Relaxed structures from a DFT study of interstitial Cu at the perfect 60° dislocation in Si (Fd-3m)

They can include metastable forms and reference structures, such as a clean host or a free molecule. Learned potentials proposed many of the starting structures, and made any amorphous part.

The defect in the dipole's cell (CuSi576, charge +1), relaxed in r2SCAN:
577
Lattice="18.2425 -18.9558 -1.0481 21.6862 18.9558 0.6063 0 0 15.3992" pbc="T T T"
Si 23.812 -0.4 -0.182
Si 25.948 0.453 -0.19
Si 17.622 -2.762 -0.06
Si 19.826 -16.201 0.009
Si 22.11 -15.405 0.022
Si 15.473 -3.598 0.007
Si 22.086 -3.564 -0.029
Si 24.29 -2.738 -0.002
Si 15.493 -15.423 0.065
Si 15.639 -13.074 0.134
Si 22.271 -13.037 0.071
Si 24.545 -12.278 0.112
Si 17.845 -12.248 0.088
Si 17.888 -9.889 0.106
Si 24.585 -9.885 0.11
Si 20.098 -9.087 0.082
Si 13.497 -6.832 0.144
Si 20.042 -6.724 0.052
Si 26.82 -6.673 0.129
Si 15.639 -5.95 0.087
Si 22.252 -5.928 0.052
Si 11.298 -3.18 0.142
Si 13.539 -9.15 0.174
Si 26.841 -9.093 0.171
Si 29.077 -5.81 0.196
Si 28.987 -3.375 0.192
Si 11.34 -9.879 0.341
Si 10.892 -0.932 0.331
Si 31.619 -2.595 0.355
Si 32.265 -0.285 0.446
Si 9.127 -6.143 0.481
Si 38.805 -0.423 0.512
Si 34.536 0.419 0.516
Si 6.912 -6.784 0.602
Si 9.143 -3.857 0.586
Si 34.961 2.751 0.728
Si 4.992 -2.748 0.754
Si 30.795 3.846 0.896
Si 33.025 6.772 0.878
Si 5.437 -0.412 0.967
Si 7.711 0.308 1.037
Si 1.153 0.412 0.973
Si 30.81 6.132 0.999
Si 29.055 0.91 1.145
Si 8.401 2.618 1.133
Si 28.596 9.866 1.139
Si 28.642 3.159 1.334
Si 10.842 3.287 1.342
Si 10.84 5.74 1.297
Si 26.439 6.813 1.333
Si 13.087 9.056 1.317
Si 26.399 9.133 1.305
Si 24.303 13.066 1.347
Si 17.676 5.911 1.433
Si 24.294 5.938 1.394
Si 13.093 6.63 1.36
Si 19.887 6.708 1.431
Si 19.837 9.071 1.4
Si 15.344 9.856 1.373
Si 22.048 9.877 1.375
Si 22.098 12.236 1.394
Si 15.396 12.25 1.371
Si 17.669 13.018 1.411
Si 24.46 15.417 1.416
Si 15.621 2.724 1.496
Si 22.306 2.749 1.542
Si 17.828 3.545 1.516
Si 24.455 3.586 1.475
Si 17.851 15.386 1.47
Si 20.133 16.189 1.477
Si 13.974 -0.458 1.675
Si 20.533 -0.413 1.728
Si 16.112 0.387 1.664
Si 22.709 0.407 1.737
Si 27.177 -0.27 1.756
Si 18.761 -15.399 1.945
Si 18.747 -3.57 1.883
Si 14.374 -2.808 1.927
Si 20.929 -2.761 1.874
Si 16.525 -16.235 1.969
Si 18.929 -13.038 2.002
Si 21.168 -12.239 1.997
Si 21.215 -9.872 2.007
Si 16.794 -9.098 2.037
Si 23.453 -9.084 2.025
Si 16.734 -6.745 2.012
Si 23.411 -6.704 1.988
Si 18.917 -5.929 1.969
Si 25.645 -5.889 2.03
Si 12.362 -3.908 2.047
Si 25.523 -3.503 1.95
Si 27.749 -2.58 2.039
Si 14.577 -12.26 2.067
Si 14.61 -9.924 2.095
Si 27.97 -9.93 2.115
Si 30.225 -6.637 2.148
Si 12.434 -6.19 2.122
Si 32.515 -5.897 2.242
Si 10.236 -9.162 2.304
Si 32.646 -3.515 2.301
Si 34.994 -2.758 2.344
Si 31.175 0.718 2.267
Si 10.228 -6.862 2.366
Si 35.511 -0.427 2.439
Si 8.125 -2.952 2.546
Si 37.78 0.383 2.455
Si 5.865 -5.964 2.55
Si 5.939 -3.638 2.647
Si 33.959 3.619 2.67
Si 10.846 -0.899 2.775
Si 31.754 2.943 2.762
Si 34.056 5.949 2.774
Si 2.195 -0.399 2.898
Si 4.482 0.404 2.936
Si 8.568 -0.671 2.958
Si 4.955 2.74 2.994
Si 29.716 6.829 2.975
Si 29.697 9.132 3.035
Si 7.3 3.461 3.06
Si 7.418 5.852 3.094
Si 27.552 6.047 3.239
Si 9.707 6.592 3.199
Si 11.959 9.888 3.225
Si 25.309 9.933 3.224
Si 12.149 2.623 3.323
Si 14.286 5.875 3.307
Si 16.52 6.689 3.345
Si 23.189 6.728 3.318
Si 16.483 9.069 3.309
Si 23.137 9.082 3.293
Si 18.722 9.857 3.325
Si 18.776 12.226 3.334
Si 25.345 12.259 3.257
Si 21.016 13.028 3.329
Si 25.556 2.803 3.417
Si 14.395 3.492 3.385
Si 21.173 3.558 3.448
Si 27.646 3.721 3.367
Si 21.006 5.917 3.362
Si 21.198 15.387 3.391
Si 23.44 16.219 3.371
Si 12.689 0.304 3.503
Si 18.991 2.748 3.462
Si 17.219 -0.424 3.631
Si 19.381 0.401 3.624
Si 23.921 -0.389 3.684
Si 26.086 0.495 3.689
Si 22.099 -3.556 3.818
Si 17.63 -2.767 3.798
Si 24.313 -2.738 3.846
Si 19.825 -16.197 3.859
Si 15.469 -15.429 3.9
Si 22.106 -15.396 3.871
Si 22.271 -13.03 3.92
Si 17.841 -12.251 3.935
Si 20.098 -9.086 3.93
Si 20.045 -6.721 3.898
Si 15.638 -5.957 3.942
Si 22.257 -5.923 3.9
Si 15.484 -3.603 3.853
Si 11.22 -2.999 3.856
Si 15.631 -13.075 3.971
Si 24.544 -12.269 3.959
Si 17.887 -9.891 3.954
Si 24.589 -9.877 3.958
Si 26.845 -9.08 4.018
Si 13.51 -6.872 4.049
Si 26.833 -6.655 3.975
Si 29.082 -5.766 4.035
Si 29.076 -3.315 3.99
Si 13.542 -9.182 4.053
Si 11.336 -9.903 4.197
Si 31.5 -2.634 4.188
Si 32.066 -0.301 4.204
Si 9.136 -6.097 4.318
Si 34.409 0.413 4.323
Si 6.922 -6.757 4.444
Si 9.135 -3.798 4.41
Si 38.813 -0.431 4.366
Si 5.018 -2.749 4.621
Si 34.927 2.738 4.56
Si 33.015 6.745 4.736
Si 1.14 0.418 4.816
Si 30.802 3.787 4.77
Si 5.539 -0.425 4.858
Si 30.801 6.085 4.861
Si 7.882 0.287 4.976
Si 8.434 2.623 4.994
Si 28.6 9.891 4.983
Si 26.425 6.856 5.129
Si 26.395 9.167 5.126
Si 10.857 3.294 5.201
Si 10.847 5.744 5.152
Si 24.295 5.946 5.238
Si 13.097 6.631 5.213
Si 13.089 9.055 5.17
Si 15.344 9.856 5.225
Si 22.049 9.877 5.226
Si 15.394 12.249 5.225
Si 22.099 12.237 5.246
Si 24.309 13.061 5.209
Si 15.61 2.724 5.343
Si 28.717 2.984 5.322
Si 24.445 3.592 5.328
Si 17.673 5.907 5.284
Si 19.886 6.705 5.284
Si 19.837 9.07 5.252
Si 17.667 13.014 5.261
Si 17.837 15.38 5.312
Si 24.477 15.416 5.281
Si 20.121 16.185 5.321
Si 22.299 2.755 5.385
Si 17.825 3.54 5.366
Si 13.841 -0.504 5.497
Si 16.007 0.376 5.498
Si 20.547 -0.414 5.559
Si 22.71 0.412 5.551
Si 18.756 -3.573 5.735
Si 20.937 -2.761 5.722
Si 27.245 -0.315 5.68
Si 16.509 -16.232 5.81
Si 18.752 -15.402 5.793
Si 21.165 -12.242 5.848
Si 23.41 -6.708 5.838
Si 18.926 -5.931 5.819
Si 12.29 -3.739 5.81
Si 25.533 -3.511 5.8
Si 14.375 -2.812 5.764
Si 18.924 -13.042 5.851
Si 14.594 -12.274 5.922
Si 21.214 -9.874 5.857
Si 16.799 -9.096 5.887
Si 23.452 -9.087 5.874
Si 16.743 -6.742 5.863
Si 12.385 -6.063 5.938
Si 25.644 -5.893 5.878
Si 27.778 -2.636 5.863
Si 14.628 -9.949 5.955
Si 27.973 -9.92 5.962
Si 30.227 -6.615 5.986
Si 10.239 -9.144 6.144
Si 32.515 -5.871 6.088
Si 32.642 -3.48 6.117
Si 10.22 -6.841 6.205
Si 34.988 -2.753 6.186
Si 35.468 -0.417 6.243
Si 31.371 0.658 6.22
Si 37.756 0.386 6.283
Si 5.882 -5.959 6.406
Si 8.187 -2.952 6.42
Si 29.093 0.884 6.403
Si 5.984 -3.63 6.512
Si 34.002 3.626 6.532
Si 31.816 2.939 6.633
Si 34.074 5.952 6.629
Si 2.174 -0.396 6.726
Si 4.442 0.416 6.745
Si 4.954 2.747 6.835
Si 29.707 6.851 6.813
Si 8.771 -0.728 6.916
Si 7.3 3.478 6.9
Si 7.418 5.864 6.938
Si 29.7 9.15 6.875
Si 9.707 6.602 7.047
Si 27.574 3.894 7.131
Si 27.502 6.176 7.057
Si 23.142 9.085 7.144
Si 11.96 9.904 7.071
Si 25.327 9.909 7.085
Si 25.363 12.246 7.114
Si 12.151 2.591 7.181
Si 14.392 3.481 7.239
Si 14.282 5.866 7.159
Si 21.014 5.915 7.213
Si 16.516 6.684 7.196
Si 23.197 6.732 7.168
Si 16.481 9.064 7.158
Si 18.718 9.855 7.175
Si 18.771 12.223 7.184
Si 21.01 13.025 7.179
Si 21.184 15.384 7.235
Si 23.421 16.223 7.212
Si 18.994 2.747 7.312
Si 25.558 2.801 7.253
Si 21.177 3.555 7.3
Si 17.217 -0.42 7.446
Si 12.752 0.277 7.426
Si 23.817 -0.4 7.519
Si 19.392 0.4 7.454
Si 25.954 0.451 7.501
Si 17.622 -2.762 7.639
Si 19.825 -16.201 7.706
Si 22.111 -15.403 7.72
Si 22.255 -5.926 7.749
Si 15.473 -3.598 7.707
Si 22.099 -3.561 7.667
Si 24.306 -2.737 7.685
Si 15.486 -15.43 7.763
Si 15.637 -13.079 7.832
Si 22.273 -13.035 7.77
Si 24.547 -12.273 7.811
Si 17.843 -12.25 7.787
Si 17.888 -9.891 7.805
Si 24.591 -9.878 7.808
Si 20.099 -9.086 7.781
Si 13.497 -6.832 7.844
Si 20.044 -6.724 7.75
Si 26.838 -6.652 7.822
Si 15.638 -5.95 7.786
Si 29.093 -3.305 7.839
Si 11.298 -3.18 7.842
Si 13.539 -9.15 7.873
Si 26.847 -9.078 7.868
Si 29.09 -5.759 7.886
Si 11.34 -9.879 8.04
Si 31.533 -2.624 8.037
Si 10.892 -0.932 8.031
Si 32.236 -0.319 8.139
Si 9.127 -6.142 8.181
Si 38.803 -0.425 8.206
Si 34.511 0.403 8.21
Si 6.912 -6.784 8.302
Si 9.143 -3.857 8.286
Si 34.953 2.738 8.424
Si 4.992 -2.748 8.453
Si 30.795 3.846 8.592
Si 33.025 6.772 8.576
Si 5.438 -0.413 8.666
Si 7.711 0.308 8.737
Si 1.152 0.412 8.669
Si 30.81 6.131 8.698
Si 29.046 0.919 8.848
Si 8.401 2.618 8.832
Si 28.596 9.866 8.839
Si 28.64 3.167 9.036
Si 10.842 3.287 9.042
Si 10.841 5.74 8.996
Si 26.437 6.817 9.035
Si 13.086 9.057 9.014
Si 26.398 9.135 9.006
Si 24.303 13.066 9.046
Si 17.676 5.911 9.132
Si 24.294 5.939 9.093
Si 13.093 6.631 9.06
Si 19.887 6.708 9.13
Si 19.837 9.071 9.099
Si 15.343 9.857 9.072
Si 22.048 9.877 9.074
Si 22.097 12.236 9.092
Si 15.392 12.252 9.066
Si 17.666 13.019 9.11
Si 24.46 15.417 9.114
Si 15.621 2.724 9.195
Si 22.306 2.749 9.242
Si 17.828 3.546 9.215
Si 24.454 3.588 9.171
Si 17.837 15.387 9.155
Si 20.123 16.189 9.172
Si 13.974 -0.459 9.374
Si 20.532 -0.413 9.426
Si 16.112 0.387 9.363
Si 22.708 0.407 9.433
Si 27.176 -0.271 9.453
Si 18.763 -15.398 9.643
Si 18.748 -3.57 9.579
Si 25.531 -3.501 9.645
Si 14.374 -2.809 9.626
Si 20.93 -2.761 9.567
Si 16.527 -16.234 9.665
Si 18.93 -13.038 9.7
Si 21.168 -12.239 9.695
Si 21.217 -9.871 9.705
Si 16.794 -9.098 9.735
Si 23.455 -9.083 9.722
Si 16.734 -6.745 9.711
Si 23.413 -6.703 9.685
Si 18.917 -5.929 9.667
Si 25.648 -5.886 9.721
Si 12.362 -3.908 9.746
Si 27.764 -2.583 9.678
Si 14.577 -12.26 9.765
Si 14.61 -9.924 9.794
Si 27.971 -9.927 9.81
Si 30.224 -6.628 9.832
Si 12.434 -6.19 9.822
Si 32.516 -5.901 9.943
Si 32.658 -3.521 9.937
Si 10.236 -9.163 10.004
Si 35 -2.757 10.043
Si 31.174 0.721 9.956
Si 10.228 -6.863 10.066
Si 35.515 -0.425 10.127
Si 37.783 0.383 10.149
Si 8.125 -2.952 10.246
Si 5.864 -5.964 10.25
Si 5.938 -3.638 10.347
Si 33.96 3.62 10.366
Si 10.846 -0.899 10.475
Si 31.756 2.944 10.458
Si 34.056 5.949 10.472
Si 2.195 -0.399 10.595
Si 4.482 0.404 10.635
Si 8.568 -0.67 10.658
Si 4.955 2.741 10.693
Si 29.716 6.828 10.674
Si 29.697 9.131 10.735
Si 7.3 3.462 10.759
Si 7.419 5.853 10.792
Si 27.55 6.049 10.941
Si 9.707 6.594 10.897
Si 11.959 9.894 10.921
Si 25.308 9.934 10.925
Si 12.149 2.623 11.022
Si 14.286 5.875 11.005
Si 16.52 6.689 11.044
Si 23.189 6.728 11.017
Si 16.483 9.069 11.007
Si 23.136 9.082 10.993
Si 18.722 9.857 11.024
Si 18.776 12.226 11.032
Si 25.345 12.26 10.958
Si 21.016 13.028 11.028
Si 25.553 2.806 11.114
Si 14.395 3.492 11.084
Si 21.172 3.559 11.146
Si 27.645 3.722 11.068
Si 21.006 5.917 11.062
Si 21.197 15.388 11.083
Si 23.439 16.219 11.068
Si 12.689 0.304 11.203
Si 18.99 2.748 11.161
Si 17.218 -0.425 11.331
Si 19.38 0.401 11.323
Si 23.914 -0.388 11.383
Si 26.076 0.498 11.378
Si 22.091 -3.558 11.513
Si 17.63 -2.767 11.495
Si 24.303 -2.738 11.531
Si 19.826 -16.197 11.557
Si 15.481 -15.42 11.598
Si 22.107 -15.396 11.569
Si 22.271 -13.031 11.619
Si 17.844 -12.248 11.634
Si 20.099 -9.086 11.629
Si 20.044 -6.721 11.596
Si 15.638 -5.957 11.641
Si 22.256 -5.925 11.596
Si 15.484 -3.603 11.552
Si 11.22 -3 11.556
Si 15.635 -13.069 11.67
Si 24.544 -12.271 11.658
Si 17.888 -9.889 11.653
Si 24.587 -9.879 11.656
Si 26.844 -9.086 11.715
Si 13.51 -6.873 11.749
Si 26.825 -6.663 11.668
Si 29.079 -5.787 11.733
Si 29.006 -3.345 11.661
Si 13.542 -9.183 11.752
Si 11.335 -9.905 11.896
Si 31.639 -2.588 11.858
Si 32.114 -0.249 11.896
Si 9.136 -6.097 12.018
Si 34.447 0.438 12.019
Si 6.922 -6.757 12.144
Si 9.135 -3.799 12.11
Si 38.816 -0.429 12.061
Si 5.017 -2.749 12.32
Si 34.94 2.758 12.258
Si 33.014 6.742 12.435
Si 1.142 0.418 12.514
Si 30.8 3.783 12.468
Si 5.538 -0.424 12.557
Si 30.799 6.083 12.561
Si 7.881 0.287 12.675
Si 8.434 2.624 12.693
Si 28.599 9.891 12.683
Si 26.425 6.856 12.83
Si 26.394 9.167 12.826
Si 10.857 3.295 12.9
Si 10.847 5.745 12.85
Si 24.295 5.946 12.938
Si 13.097 6.632 12.911
Si 13.089 9.057 12.865
Si 15.345 9.854 12.925
Si 22.049 9.877 12.926
Si 15.399 12.246 12.923
Si 22.099 12.237 12.945
Si 24.309 13.062 12.908
Si 15.61 2.724 13.043
Si 28.717 2.971 13.018
Si 24.443 3.592 13.028
Si 17.673 5.907 12.984
Si 19.885 6.705 12.984
Si 19.837 9.07 12.951
Si 17.672 13.013 12.961
Si 17.852 15.378 13.002
Si 24.475 15.417 12.979
Si 20.131 16.186 13.018
Si 22.297 2.755 13.085
Si 17.825 3.539 13.066
Si 13.841 -0.504 13.197
Si 16.007 0.376 13.198
Si 20.543 -0.414 13.258
Si 22.705 0.412 13.251
Si 18.753 -3.573 13.434
Si 20.934 -2.761 13.42
Si 27.223 -0.308 13.374
Si 16.515 -16.225 13.51
Si 18.757 -15.401 13.493
Si 21.165 -12.244 13.547
Si 23.399 -6.718 13.537
Si 18.926 -5.931 13.518
Si 12.29 -3.739 13.509
Si 25.465 -3.545 13.5
Si 14.376 -2.812 13.464
Si 27.683 -2.642 13.545
Si 18.925 -13.041 13.551
Si 14.595 -12.273 13.621
Si 21.21 -9.877 13.556
Si 16.799 -9.095 13.586
Si 23.448 -9.095 13.573
Si 16.742 -6.742 13.562
Si 12.385 -6.064 13.638
Si 25.635 -5.918 13.577
Si 14.627 -9.948 13.654
Si 27.972 -9.921 13.661
Si 30.229 -6.617 13.686
Cu 30.189 -2.652 13.716
Si 10.239 -9.145 13.844
Si 32.523 -5.878 13.788
Si 32.722 -3.487 13.823
Si 10.22 -6.843 13.904
Si 35.049 -2.735 13.89
Si 35.488 -0.397 13.945
Si 31.383 0.662 13.92
Si 37.773 0.394 13.984
Si 5.882 -5.959 14.106
Si 8.187 -2.951 14.119
Si 29.097 0.861 14.101
Si 5.983 -3.629 14.211
Si 34.005 3.629 14.233
Si 31.816 2.948 14.334
Si 34.073 5.954 14.329
Si 2.173 -0.395 14.427
Si 4.442 0.416 14.445
Si 4.953 2.747 14.535
Si 29.707 6.849 14.513
Si 8.77 -0.728 14.615
Si 7.3 3.477 14.6
Si 7.417 5.864 14.638
Si 29.7 9.149 14.575
Si 9.708 6.601 14.746
Si 27.576 3.883 14.829
Si 27.504 6.168 14.754
Si 23.142 9.084 14.844
Si 11.963 9.899 14.771
Si 25.326 9.91 14.785
Si 25.363 12.247 14.813
Si 12.151 2.591 14.881
Si 14.392 3.481 14.938
Si 14.282 5.867 14.858
Si 21.014 5.915 14.913
Si 16.516 6.683 14.895
Si 23.197 6.731 14.868
Si 16.482 9.063 14.858
Si 18.719 9.854 14.875
Si 18.774 12.222 14.884
Si 21.012 13.025 14.879
Si 21.187 15.384 14.935
Si 23.423 16.224 14.912
Si 18.993 2.747 15.012
Si 25.555 2.801 14.953
Si 21.177 3.555 15.001
Si 17.217 -0.42 15.146
Si 12.752 0.277 15.126
Si 19.392 0.4 15.155
